Relaxed structures from a DFT study of SiH3CH3 adsorbed on Si/Ti-terminated Ti5Si3(0001)

They can include metastable forms and reference structures, such as a clean host or a free molecule. Learned potentials proposed many of the starting structures, and made any amorphous part.

A slab (CH6Si37Ti54, net moment 0.2 μB), relaxed in rev-vdW-DF2 with the first 48 atoms held:
98
Lattice="12.894 0 0 -6.447 11.1665 0 0 0 25" pbc="T T F"
Si 6.447 0.807 6
Si 2.525 1.458 6
Si 10.369 1.458 6
Ti 0 1.858 6
Ti 4.838 2.793 6
Ti 8.056 2.793 6
Si 0 4.529 6
Si 3.922 5.18 6
Si 8.972 5.18 6
Ti 6.447 5.58 6
Ti -1.609 6.515 6
Ti 1.609 6.515 6
Si 6.447 8.251 6
Si -2.525 8.902 6
Si 2.525 8.902 6
Ti 0 9.303 6
Ti -4.838 10.237 6
Ti 4.838 10.237 6
Ti 4.298 0 7.276
Ti 8.596 0 7.276
Ti -2.149 3.722 7.276
Ti 2.149 3.722 7.276
Ti -4.298 7.444 7.276
Ti 4.298 7.444 7.276
Ti 1.609 0.929 8.552
Ti 11.285 0.929 8.552
Ti 6.447 1.864 8.552
Si 3.922 2.264 8.552
Si 8.972 2.264 8.552
Si 0 2.915 8.552
Ti 4.838 4.651 8.552
Ti 8.056 4.651 8.552
Ti 0 5.586 8.552
Si -2.525 5.987 8.552
Si 2.525 5.987 8.552
Si 6.447 6.637 8.552
Ti -1.609 8.373 8.552
Ti 1.609 8.373 8.552
Ti 6.447 9.308 8.552
Si -3.922 9.709 8.552
Si 3.922 9.709 8.552
Si 0 10.36 8.552
Ti 4.298 0 9.829
Ti 8.596 0 9.829
Ti -2.149 3.722 9.829
Ti 2.149 3.722 9.829
Ti -4.298 7.444 9.829
Ti 4.298 7.444 9.829
Ti 4.866 2.81 11.029
Ti 8.028 2.809 11.028
Ti 6.447 5.548 11.029
Si 6.447 0.775 11.108
Si 2.566 1.481 11.119
Si 10.328 1.482 11.12
Ti 0 1.827 11.083
Si 0 4.5 11.089
Si 3.893 5.197 11.109
Si 8.999 5.196 11.108
Ti -1.581 6.532 11.085
Ti 1.58 6.532 11.083
Si 6.447 8.204 11.119
Si -2.551 8.917 11.09
Si 2.55 8.916 11.089
Ti 0 9.27 11.085
Ti -4.865 10.253 11.081
Ti 4.865 10.253 11.083
Ti -2.135 3.748 12.54
Ti 2.134 3.746 12.54
Ti -4.27 7.442 12.541
Ti 4.27 7.445 12.541
Ti -2.133 11.144 12.541
Ti 2.134 11.141 12.54
Ti 1.603 0.925 13.473
Ti 11.29 0.926 13.474
Ti 6.447 1.929 13.531
Ti 4.893 4.62 13.531
Ti 8.001 4.619 13.531
Ti 0 5.565 13.474
Ti -1.628 8.384 13.474
Ti 1.628 8.384 13.474
Ti 6.447 9.316 13.473
Si 3.909 2.257 13.6
Si 8.986 2.257 13.599
Si 6.447 6.653 13.6
Si 0 2.88 13.686
Si -2.493 6.005 13.705
Si 2.494 6.004 13.701
Si -3.952 9.726 13.681
Si 3.953 9.727 13.686
Si 0 10.323 13.705
H 6.448 2.066 15.373
Si 6.447 3.723 15.423
H 5.011 4.551 15.373
H 7.882 4.551 15.373
C 6.447 3.724 17.307
H 5.553 3.208 17.688
H 7.341 3.207 17.686
H 6.448 4.756 17.687

A slab (CH6Si37Ti54, net moment 3.2 μB), relaxed in rev-vdW-DF2 with the first 48 atoms held:
98
Lattice="12.894 0 0 -6.447 11.1665 0 0 0 25" pbc="T T F"
Si 6.447 0.807 6
Si 2.525 1.458 6
Si 10.369 1.458 6
Ti 0 1.858 6
Ti 4.838 2.793 6
Ti 8.056 2.793 6
Si 0 4.529 6
Si 3.922 5.18 6
Si 8.972 5.18 6
Ti 6.447 5.58 6
Ti -1.609 6.515 6
Ti 1.609 6.515 6
Si 6.447 8.251 6
Si -2.525 8.902 6
Si 2.525 8.902 6
Ti 0 9.303 6
Ti -4.838 10.237 6
Ti 4.838 10.237 6
Ti 4.298 0 7.276
Ti 8.596 0 7.276
Ti -2.149 3.722 7.276
Ti 2.149 3.722 7.276
Ti -4.298 7.444 7.276
Ti 4.298 7.444 7.276
Ti 1.609 0.929 8.552
Ti 11.285 0.929 8.552
Ti 6.447 1.864 8.552
Si 3.922 2.264 8.552
Si 8.972 2.264 8.552
Si 0 2.915 8.552
Ti 4.838 4.651 8.552
Ti 8.056 4.651 8.552
Ti 0 5.586 8.552
Si -2.525 5.987 8.552
Si 2.525 5.987 8.552
Si 6.447 6.637 8.552
Ti -1.609 8.373 8.552
Ti 1.609 8.373 8.552
Ti 6.447 9.308 8.552
Si -3.922 9.709 8.552
Si 3.922 9.709 8.552
Si 0 10.36 8.552
Ti 4.298 0 9.829
Ti 8.596 0 9.829
Ti -2.149 3.722 9.829
Ti 2.149 3.722 9.829
Ti -4.298 7.444 9.829
Ti 4.298 7.444 9.829
Ti 0.004 1.82 11.034
Ti 4.858 10.249 11.037
Ti -4.868 10.26 11.033
Si 6.449 0.778 11.087
Si 2.554 1.475 11.147
Si 10.34 1.476 11.107
Ti 4.869 2.812 11.077
Ti 8.028 2.81 11.081
Si 0.001 4.48 11.116
Si 3.897 5.197 11.088
Si 8.995 5.193 11.084
Ti 6.447 5.549 11.083
Ti -1.584 6.53 11.087
Ti 1.58 6.53 11.083
Si 6.448 8.218 11.106
Si -2.568 8.928 11.117
Si 2.559 8.922 11.115
Ti -0.002 9.271 11.085
Ti 4.324 0.017 12.54
Ti 8.579 0.021 12.54
Ti 2.176 3.734 12.54
Ti 10.714 3.734 12.532
Ti 4.31 7.42 12.54
Ti 8.588 7.411 12.532
Ti 11.358 0.887 13.512
Ti 6.458 1.844 13.473
Ti 4.825 4.671 13.473
Ti 8.07 4.659 13.472
Ti 0.002 5.592 13.473
Ti -1.604 8.372 13.474
Ti 1.61 8.373 13.478
Ti 6.447 9.395 13.512
Ti 1.571 0.907 13.599
Si -0.002 2.93 13.577
Si -3.91 9.699 13.575
Si 3.91 9.702 13.61
Si 3.965 2.289 13.661
Si 8.951 2.28 13.69
Si -2.491 6.007 13.696
Si 2.495 6.01 13.692
Si 6.45 6.611 13.693
Si 0.005 10.321 13.695
H 11.533 1.076 15.332
H 6.7 9.451 15.331
Si 6.231 11.042 15.517
H 2.186 1.259 15.589
C 1.366 0.783 16.185
H 1.89 0.044 16.811
H 0.996 1.599 16.822
H 5.62 10.689 16.845
